Relaxed structures from a DFT study of interstitial La at the Frank partial of interstitial type in Si (Fd-3m)

They can include metastable forms and reference structures, such as a clean host or a free molecule. Learned potentials proposed many of the starting structures, and made any amorphous part.

The defect in the dipole's cell (LaSi624, charge +1), relaxed in r2SCAN:
625
Lattice="20.0514 -20.3168 -0.0005 20.2121 20.3168 -0.0013 0 0 15.3992" pbc="T T T"
Si 25.353 -12.397 0.008
Si 25.373 -10.055 0.037
Si 18.652 -9.757 0.014
Si 14.123 -9.16 0.006
Si 20.903 -9.006 0.026
Si 14.141 -6.768 0.039
Si 23.318 5.936 0.04
Si 25.548 6.821 0.033
Si 18.798 9.021 0.025
Si 25.576 9.211 0.004
Si 21.042 9.781 0.007
Si 14.33 10.033 0.041
Si 14.355 12.373 0.012
Si 27.657 -9.535 0.074
Si 27.67 -7.154 0.077
Si 20.936 -6.652 0.055
Si 29.965 -6.697 0.104
Si 23.221 -5.962 0.063
Si 16.376 -5.898 0.056
Si 23.268 -3.58 0.083
Si 16.385 -3.519 0.101
Si 25.571 -2.869 0.08
Si 11.802 -2.811 0.113
Si 18.663 -2.738 0.101
Si 21.021 2.759 0.092
Si 14.158 2.885 0.145
Si 16.443 3.6 0.114
Si 23.293 3.557 0.069
Si 16.491 5.974 0.078
Si 9.774 6.552 0.111
Si 18.767 6.672 0.056
Si 12.045 7.11 0.087
Si 12.052 9.48 0.062
Si 29.999 -4.345 0.181
Si 18.699 -0.367 0.167
Si 20.97 0.387 0.151
Si 9.75 4.158 0.162
Si 14.169 0.467 0.261
Si 11.908 -0.297 0.418
Si 8.297 -1.333 1.477
Si 6.01 -1.131 1.607
La 28.163 0.087 1.74
Si 5.943 1.129 1.664
Si 31.256 1.25 1.743
Si 19.727 -19.145 1.784
Si 6.387 -4.757 1.844
Si 8.505 -3.628 1.84
Si 35.9 -1.963 1.804
Si 33.793 -1.15 1.769
Si 33.594 1.108 1.771
Si 3.831 1.958 1.756
Si 37.786 1.977 1.785
Si 22.13 16.019 1.842
Si 22.085 18.359 1.751
Si 19.937 19.162 1.782
Si 24.108 -16.06 1.876
Si 17.548 -15.996 1.864
Si 19.745 -15.201 1.871
Si 26.436 -13.256 1.933
Si 13.068 -13.217 1.885
Si 19.751 -12.869 1.904
Si 15.256 -12.237 1.901
Si 21.988 -12.139 1.916
Si 15.275 -9.876 1.928
Si 22.019 -9.801 1.948
Si 10.816 -9.569 1.896
Si 17.506 -9.017 1.943
Si 10.861 -7.19 1.888
Si 33.357 -4.779 1.924
Si 35.641 -4.264 1.889
Si 31.144 3.611 1.863
Si 6.353 4.738 1.895
Si 33.278 4.763 1.864
Si 26.747 6.037 1.93
Si 28.856 7.217 1.892
Si 22.192 9.045 1.932
Si 28.892 9.6 1.891
Si 17.685 9.816 1.947
Si 24.416 9.911 1.919
Si 17.712 12.15 1.917
Si 24.43 12.266 1.887
Si 19.94 12.89 1.896
Si 13.279 13.214 1.942
Si 26.616 13.235 1.867
Si 19.939 15.221 1.865
Si 28.743 -10.457 2.003
Si 24.297 -9.174 1.963
Si 31.047 -7.613 2.002
Si 24.335 -6.805 1.986
Si 17.53 -6.654 1.975
Si 26.622 -6.187 2.001
Si 12.983 -6.03 1.967
Si 19.797 -5.877 1.985
Si 26.676 -3.761 2.025
Si 12.97 -3.594 2.027
Si 19.83 -3.512 2.015
Si 22.129 -2.787 2.016
Si 15.231 -2.739 2.033
Si 22.192 -0.414 2.038
Si 24.5 0.384 2.023
Si 17.589 2.796 2.039
Si 24.482 2.772 1.982
Si 19.874 3.536 2.015
Si 26.763 3.552 1.952
Si 19.91 5.899 1.982
Si 13.107 6.191 2.024
Si 22.169 6.684 1.962
Si 15.385 6.817 1.999
Si 8.689 7.484 2.021
Si 15.414 9.177 1.97
Si 10.977 10.358 1.997
Si 28.991 -3.196 2.069
Si 17.564 0.421 2.096
Si 10.783 3.153 2.122
Si 13.064 3.789 2.061
Si 15.299 -0.345 2.158
Si 10.867 0.718 2.417
Si 8.817 -0.062 3.339
Si 5.031 -1.919 3.554
Si 7.14 1.599 3.584
Si 20.74 -18.34 3.712
Si 32.661 -1.665 3.704
Si 2.876 -1.151 3.667
Si 36.863 -1.148 3.735
Si 30.969 -0.039 3.715
Si 2.829 1.16 3.682
Si 36.794 1.165 3.707
Si 34.632 1.931 3.669
Si 18.947 18.356 3.721
Si 20.821 -15.998 3.791
Si 23.038 -15.261 3.803
Si 16.453 -15.229 3.792
Si 16.428 -12.906 3.822
Si 23.074 -12.948 3.839
Si 18.642 -12.096 3.832
Si 11.963 -10.224 3.824
Si 9.711 -6.535 3.802
Si 5.182 -4.207 3.759
Si 9.729 -4.145 3.786
Si 32.254 -3.944 3.841
Si 7.435 3.883 3.817
Si 29.984 4.183 3.824
Si 34.492 4.227 3.785
Si 29.997 6.574 3.821
Si 32.13 7.728 3.816
Si 25.587 9.184 3.829
Si 27.744 10.258 3.814
Si 21.052 12.121 3.821
Si 27.789 12.623 3.793
Si 16.625 12.948 3.843
Si 23.259 12.939 3.803
Si 16.656 15.262 3.817
Si 23.225 15.257 3.77
Si 18.866 16.013 3.79
Si 25.353 -12.394 3.858
Si 25.375 -10.052 3.886
Si 18.656 -9.754 3.864
Si 27.659 -9.53 3.92
Si 14.124 -9.16 3.856
Si 20.907 -9.002 3.876
Si 27.681 -7.15 3.924
Si 14.143 -6.768 3.887
Si 29.974 -6.694 3.917
Si 20.942 -6.65 3.906
Si 23.227 -5.959 3.916
Si 16.38 -5.897 3.904
Si 23.27 -3.58 3.942
Si 16.393 -3.517 3.947
Si 18.676 -2.736 3.945
Si 29.157 -1.495 3.942
Si 21.044 2.755 3.929
Si 23.321 3.543 3.915
Si 23.332 5.922 3.879
Si 16.49 5.974 3.926
Si 18.766 6.672 3.902
Si 25.572 6.781 3.857
Si 18.797 9.022 3.873
Si 12.049 9.487 3.936
Si 21.041 9.782 3.851
Si 14.329 10.035 3.897
Si 14.353 12.375 3.873
Si 29.952 -4.341 3.995
Si 25.566 -2.876 3.962
Si 11.8 -2.811 3.961
Si 18.738 -0.366 3.99
Si 21.032 0.383 3.968
Si 14.157 2.885 3.993
Si 27.927 2.854 3.985
Si 16.442 3.6 3.959
Si 9.749 4.16 4.013
Si 9.773 6.554 3.963
Si 12.043 7.116 3.951
Si 25.568 -0.447 4.066
Si 14.164 0.467 4.105
Si 11.904 -0.297 4.264
Si 27.791 0.357 4.677
Si 8.294 -1.332 5.325
Si 6.007 -1.131 5.456
Si 5.938 1.129 5.515
Si 19.732 -19.142 5.638
Si 33.792 -1.135 5.642
Si 33.727 1.129 5.606
Si 31.452 1.348 5.573
Si 3.827 1.96 5.609
Si 37.794 1.982 5.643
Si 22.091 18.36 5.606
Si 19.945 19.164 5.642
Si 24.109 -16.058 5.725
Si 17.55 -15.992 5.714
Si 19.747 -15.199 5.721
Si 13.084 -13.203 5.741
Si 10.814 -9.567 5.746
Si 10.861 -7.188 5.737
Si 6.387 -4.757 5.691
Si 35.635 -4.264 5.742
Si 8.505 -3.627 5.688
Si 35.893 -1.966 5.67
Si 31.189 3.657 5.739
Si 6.354 4.742 5.745
Si 33.307 4.786 5.727
Si 28.841 7.228 5.749
Si 28.89 9.606 5.741
Si 24.419 9.907 5.745
Si 24.432 12.263 5.721
Si 19.943 12.889 5.745
Si 26.616 13.234 5.711
Si 19.943 15.219 5.715
Si 22.132 16.02 5.692
Si 26.438 -13.251 5.783
Si 19.754 -12.866 5.754
Si 15.267 -12.227 5.753
Si 21.99 -12.136 5.766
Si 15.279 -9.87 5.779
Si 22.022 -9.798 5.798
Si 24.3 -9.168 5.813
Si 17.509 -9.014 5.792
Si 24.342 -6.799 5.837
Si 17.53 -6.653 5.824
Si 26.631 -6.178 5.848
Si 12.984 -6.029 5.815
Si 19.796 -5.876 5.833
Si 33.342 -4.762 5.771
Si 19.875 3.534 5.848
Si 19.911 5.897 5.821
Si 26.713 6.081 5.806
Si 22.17 6.684 5.797
Si 15.385 6.816 5.849
Si 22.193 9.044 5.772
Si 15.414 9.177 5.822
Si 17.685 9.816 5.797
Si 17.714 12.15 5.769
Si 13.269 13.231 5.798
Si 28.743 -10.444 5.854
Si 31.022 -7.535 5.872
Si 26.668 -3.757 5.882
Si 12.97 -3.594 5.873
Si 19.828 -3.513 5.866
Si 28.944 -3.093 5.87
Si 22.119 -2.779 5.872
Si 15.233 -2.739 5.877
Si 22.137 -0.402 5.917
Si 17.57 0.42 5.918
Si 17.589 2.795 5.879
Si 24.46 2.778 5.856
Si 26.71 3.646 5.874
Si 13.064 3.787 5.91
Si 13.107 6.188 5.877
Si 8.691 7.494 5.872
Si 10.966 10.411 5.862
Si 15.303 -0.345 5.992
Si 24.403 0.388 5.956
Si 10.783 3.153 5.97
Si 10.865 0.718 6.265
Si 28.754 -0.73 6.703
Si 8.816 -0.061 7.188
Si 5.035 -1.92 7.405
Si 30.861 0.065 7.406
Si 7.137 1.599 7.434
Si 32.549 -1.601 7.533
Si 2.881 -1.151 7.521
Si 2.827 1.161 7.537
Si 34.671 1.937 7.54
Si 20.738 -18.338 7.571
Si 20.823 -15.996 7.642
Si 16.464 -15.224 7.647
Si 5.184 -4.209 7.608
Si 9.729 -4.143 7.634
Si 36.865 -1.146 7.591
Si 36.821 1.167 7.578
Si 34.509 4.232 7.645
Si 27.788 12.63 7.642
Si 23.264 12.934 7.646
Si 23.228 15.253 7.616
Si 18.869 16.01 7.639
Si 18.947 18.353 7.577
Si 23.041 -15.258 7.653
Si 16.433 -12.902 7.674
Si 23.077 -12.944 7.689
Si 25.357 -12.386 7.708
Si 18.646 -12.093 7.683
Si 11.96 -10.222 7.674
Si 25.38 -10.042 7.737
Si 18.657 -9.752 7.714
Si 14.122 -9.16 7.705
Si 20.907 -9.001 7.725
Si 14.14 -6.769 7.737
Si 9.712 -6.531 7.651
Si 32.25 -3.891 7.688
Si 7.436 3.883 7.666
Si 29.96 4.197 7.674
Si 23.309 5.943 7.728
Si 29.99 6.582 7.671
Si 18.767 6.67 7.746
Si 25.532 6.849 7.701
Si 32.126 7.732 7.665
Si 18.799 9.02 7.72
Si 25.568 9.228 7.677
Si 21.043 9.78 7.696
Si 14.328 10.038 7.746
Si 27.74 10.269 7.662
Si 21.055 12.119 7.669
Si 14.351 12.379 7.72
Si 16.625 12.948 7.694
Si 16.658 15.261 7.664
Si 27.665 -9.512 7.773
Si 27.675 -7.126 7.779
Si 20.94 -6.649 7.754
Si 29.939 -6.548 7.79
Si 23.223 -5.955 7.763
Si 16.376 -5.899 7.752
Si 29.925 -4.126 7.828
Si 23.269 -3.575 7.794
Si 16.386 -3.521 7.795
Si 11.801 -2.811 7.809
Si 25.559 -2.845 7.814
Si 18.663 -2.738 7.793
Si 18.685 -0.367 7.838
Si 20.946 0.388 7.812
Si 21.011 2.761 7.779
Si 14.159 2.883 7.84
Si 27.863 2.923 7.845
Si 16.442 3.598 7.803
Si 23.277 3.565 7.76
Si 16.492 5.972 7.772
Si 9.774 6.556 7.811
Si 12.042 7.121 7.797
Si 12.046 9.497 7.78
Si 25.507 -0.415 7.938
Si 14.169 0.465 7.947
Si 9.75 4.16 7.862
Si 11.908 -0.297 8.108
Si 27.704 0.471 8.374
Si 8.299 -1.331 9.176
Si 6.012 -1.132 9.307
Si 5.938 1.128 9.367
Si 33.66 1.137 9.428
Si 31.371 1.337 9.369
Si 19.734 -19.144 9.503
Si 6.389 -4.755 9.542
Si 8.507 -3.626 9.538
Si 35.845 -1.954 9.504
Si 33.733 -1.125 9.464
Si 3.827 1.96 9.462
Si 37.796 1.98 9.516
Si 22.136 16.012 9.542
Si 22.095 18.354 9.458
Si 19.949 19.162 9.494
Si 24.11 -16.058 9.576
Si 17.557 -15.994 9.567
Si 19.751 -15.199 9.572
Si 26.439 -13.25 9.632
Si 13.081 -13.205 9.586
Si 19.754 -12.868 9.604
Si 15.264 -12.229 9.601
Si 21.989 -12.139 9.616
Si 15.276 -9.871 9.628
Si 22.016 -9.803 9.648
Si 10.813 -9.56 9.595
Si 17.506 -9.017 9.641
Si 10.859 -7.184 9.586
Si 33.347 -4.752 9.602
Si 35.637 -4.257 9.583
Si 31.178 3.654 9.573
Si 6.355 4.742 9.594
Si 33.3 4.784 9.574
Si 26.673 6.163 9.637
Si 22.156 6.695 9.65
Si 28.833 7.247 9.594
Si 22.187 9.054 9.625
Si 28.887 9.619 9.59
Si 17.689 9.812 9.646
Si 24.408 9.929 9.6
Si 17.716 12.147 9.617
Si 24.428 12.278 9.576
Si 19.946 12.885 9.595
Si 13.264 13.24 9.64
Si 26.617 13.238 9.563
Si 19.945 15.216 9.564
Si 28.744 -10.444 9.7
Si 24.292 -9.174 9.663
Si 31.014 -7.517 9.693
Si 24.321 -6.808 9.687
Si 17.524 -6.656 9.674
Si 26.602 -6.186 9.703
Si 12.983 -6.028 9.665
Si 19.788 -5.881 9.682
Si 26.629 -3.771 9.736
Si 12.968 -3.594 9.724
Si 19.813 -3.519 9.715
Si 22.099 -2.781 9.717
Si 15.229 -2.741 9.728
Si 22.036 -0.404 9.745
Si 24.255 0.399 9.74
Si 17.577 2.796 9.731
Si 24.412 2.799 9.691
Si 19.857 3.54 9.701
Si 26.632 3.768 9.662
Si 19.902 5.902 9.674
Si 13.11 6.188 9.722
Si 15.388 6.814 9.697
Si 8.692 7.493 9.72
Si 15.417 9.175 9.668
Si 10.963 10.423 9.698
Si 28.888 -3.085 9.836
Si 15.288 -0.347 9.845
Si 17.544 0.421 9.774
Si 10.786 3.152 9.82
Si 13.067 3.785 9.758
Si 10.873 0.717 10.115
Si 28.728 -0.635 10.386
Si 8.823 -0.062 11.038
Si 30.814 0.054 11.237
Si 5.039 -1.921 11.256
Si 7.145 1.599 11.282
Si 20.739 -18.34 11.429
Si 32.513 -1.606 11.371
Si 2.886 -1.153 11.37
Si 36.841 -1.148 11.423
Si 2.829 1.159 11.392
Si 36.763 1.165 11.427
Si 34.594 1.922 11.388
Si 18.93 18.354 11.417
Si 20.823 -15.998 11.494
Si 23.041 -15.26 11.504
Si 16.46 -15.23 11.495
Si 16.428 -12.908 11.522
Si 23.074 -12.947 11.539
Si 18.641 -12.098 11.532
Si 11.958 -10.221 11.522
Si 9.712 -6.529 11.502
Si 5.185 -4.21 11.46
Si 9.729 -4.141 11.486
Si 32.277 -3.905 11.531
Si 7.437 3.883 11.515
Si 29.949 4.199 11.498
Si 34.505 4.223 11.488
Si 29.986 6.585 11.511
Si 32.123 7.733 11.508
Si 25.559 9.25 11.533
Si 27.739 10.275 11.515
Si 21.056 12.119 11.523
Si 27.787 12.635 11.495
Si 16.625 12.949 11.539
Si 23.265 12.932 11.507
Si 16.656 15.263 11.507
Si 23.229 15.252 11.473
Si 18.867 16.011 11.485
Si 25.355 -12.393 11.558
Si 25.374 -10.05 11.585
Si 18.651 -9.757 11.563
Si 27.66 -9.528 11.621
Si 14.121 -9.161 11.555
Si 20.901 -9.007 11.575
Si 27.663 -7.145 11.621
Si 14.138 -6.77 11.587
Si 20.928 -6.656 11.605
Si 29.935 -6.601 11.631
Si 23.208 -5.965 11.615
Si 16.373 -5.901 11.603
Si 23.242 -3.585 11.645
Si 16.381 -3.522 11.647
Si 18.657 -2.74 11.644
Si 20.994 2.764 11.631
Si 27.779 3.028 11.567
Si 23.256 3.578 11.603
Si 16.492 5.972 11.625
Si 23.299 5.956 11.58
Si 18.768 6.67 11.603
Si 25.513 6.881 11.552
Si 12.043 7.121 11.64
Si 18.8 9.02 11.574
Si 12.047 9.497 11.615
Si 21.044 9.781 11.554
Si 14.329 10.037 11.59
Si 14.351 12.379 11.56
Si 29.972 -4.211 11.657
Si 25.525 -2.857 11.654
Si 11.802 -2.81 11.661
Si 18.661 -0.367 11.694
Si 25.329 -0.422 11.663
Si 20.909 0.392 11.664
Si 14.159 2.882 11.692
Si 16.443 3.598 11.66
Si 9.752 4.16 11.711
Si 9.775 6.555 11.66
Si 14.171 0.464 11.806
Si 27.425 0.626 11.932
Si 11.91 -0.297 11.965
Si 8.301 -1.332 13.027
Si 6.014 -1.132 13.158
Si 5.947 1.128 13.215
Si 31.255 1.277 13.244
Si 19.71 -19.145 13.349
Si 35.838 -1.954 13.342
Si 33.718 -1.138 13.298
Si 33.573 1.123 13.289
Si 3.838 1.959 13.309
Si 22.09 18.356 13.301
Si 19.943 19.162 13.332
Si 24.111 -16.058 13.426
Si 17.548 -15.998 13.417
Si 19.745 -15.204 13.423
Si 13.074 -13.214 13.429
Si 15.259 -12.235 13.449
Si 10.814 -9.561 13.445
Si 10.86 -7.184 13.437
Si 6.389 -4.757 13.395
Si 35.64 -4.259 13.431
Si 8.507 -3.627 13.39
Si 37.763 1.975 13.359
Si 31.171 3.62 13.396
Si 6.355 4.74 13.444
Si 33.292 4.771 13.409
Si 28.839 7.245 13.44
Si 28.888 9.619 13.44
Si 24.431 12.269 13.441
Si 19.944 12.887 13.445
Si 26.617 13.236 13.418
Si 19.941 15.218 13.414
Si 22.132 16.016 13.392
Si 26.438 -13.253 13.482
Si 19.748 -12.873 13.454
Si 21.984 -12.144 13.467
Si 15.273 -9.876 13.477
Si 22.011 -9.808 13.497
Si 24.288 -9.185 13.513
Si 17.503 -9.02 13.492
Si 31.025 -7.547 13.538
Si 24.316 -6.821 13.535
Si 17.521 -6.659 13.525
Si 26.599 -6.213 13.548
Si 12.984 -6.028 13.516
Si 19.784 -5.885 13.534
Si 33.356 -4.769 13.455
Si 24.405 2.801 13.522
Si 26.621 3.788 13.471
Si 19.906 5.9 13.533
Si 26.672 6.177 13.473
Si 22.162 6.691 13.513
Si 15.387 6.815 13.548
Si 22.19 9.05 13.484
Si 15.416 9.176 13.516
Si 17.687 9.814 13.496
Si 24.415 9.916 13.472
Si 10.967 10.401 13.541
Si 17.715 12.149 13.465
Si 13.271 13.225 13.485
Si 28.743 -10.45 13.551
Si 26.647 -3.801 13.563
Si 12.969 -3.593 13.576
Si 19.806 -3.523 13.567
Si 22.089 -2.786 13.57
Si 15.23 -2.739 13.582
Si 22.006 -0.411 13.592
Si 17.559 0.422 13.646
Si 24.209 0.398 13.553
Si 17.583 2.797 13.59
Si 19.865 3.538 13.565
Si 13.067 3.784 13.608
Si 13.11 6.185 13.567
Si 8.692 7.489 13.571
Si 28.979 -3.362 13.676
Si 15.297 -0.345 13.708
Si 10.785 3.152 13.67
Si 10.872 0.717 13.967
Si 27.543 0.556 14.319
Si 28.958 -1.314 14.839
Si 8.823 -0.063 14.89
Si 5.034 -1.92 15.104
Si 7.146 1.598 15.133
Si 2.88 -1.152 15.216
Si 30.891 -0.047 15.159
Si 2.832 1.159 15.232
Si 34.552 1.914 15.235
Si 20.743 -18.341 15.263
Si 20.822 -15.999 15.342
Si 16.448 -15.236 15.344
Si 5.183 -4.208 15.31
Si 9.73 -4.143 15.337
Si 32.606 -1.656 15.258
Si 36.846 -1.149 15.261
Si 36.736 1.163 15.277
Si 27.879 2.935 15.27
Si 29.982 4.195 15.32
Si 34.486 4.217 15.335
Si 27.789 12.628 15.348
Si 23.226 15.255 15.323
Si 18.865 16.013 15.335
Si 18.934 18.356 15.258
Si 23.039 -15.262 15.353
Si 16.422 -12.911 15.372
Si 23.073 -12.949 15.388
Si 18.637 -12.1 15.382
Si 11.963 -10.221 15.371
Si 9.712 -6.532 15.354
Si 32.287 -3.945 15.391
Si 25.488 -0.427 15.353
Si 7.436 3.882 15.365
Si 30.002 6.583 15.354
Si 32.132 7.733 15.355
Si 27.742 10.264 15.369
Si 21.052 12.121 15.374
Si 16.626 12.949 15.387
Si 23.261 12.936 15.359
Si 16.655 15.264 15.36
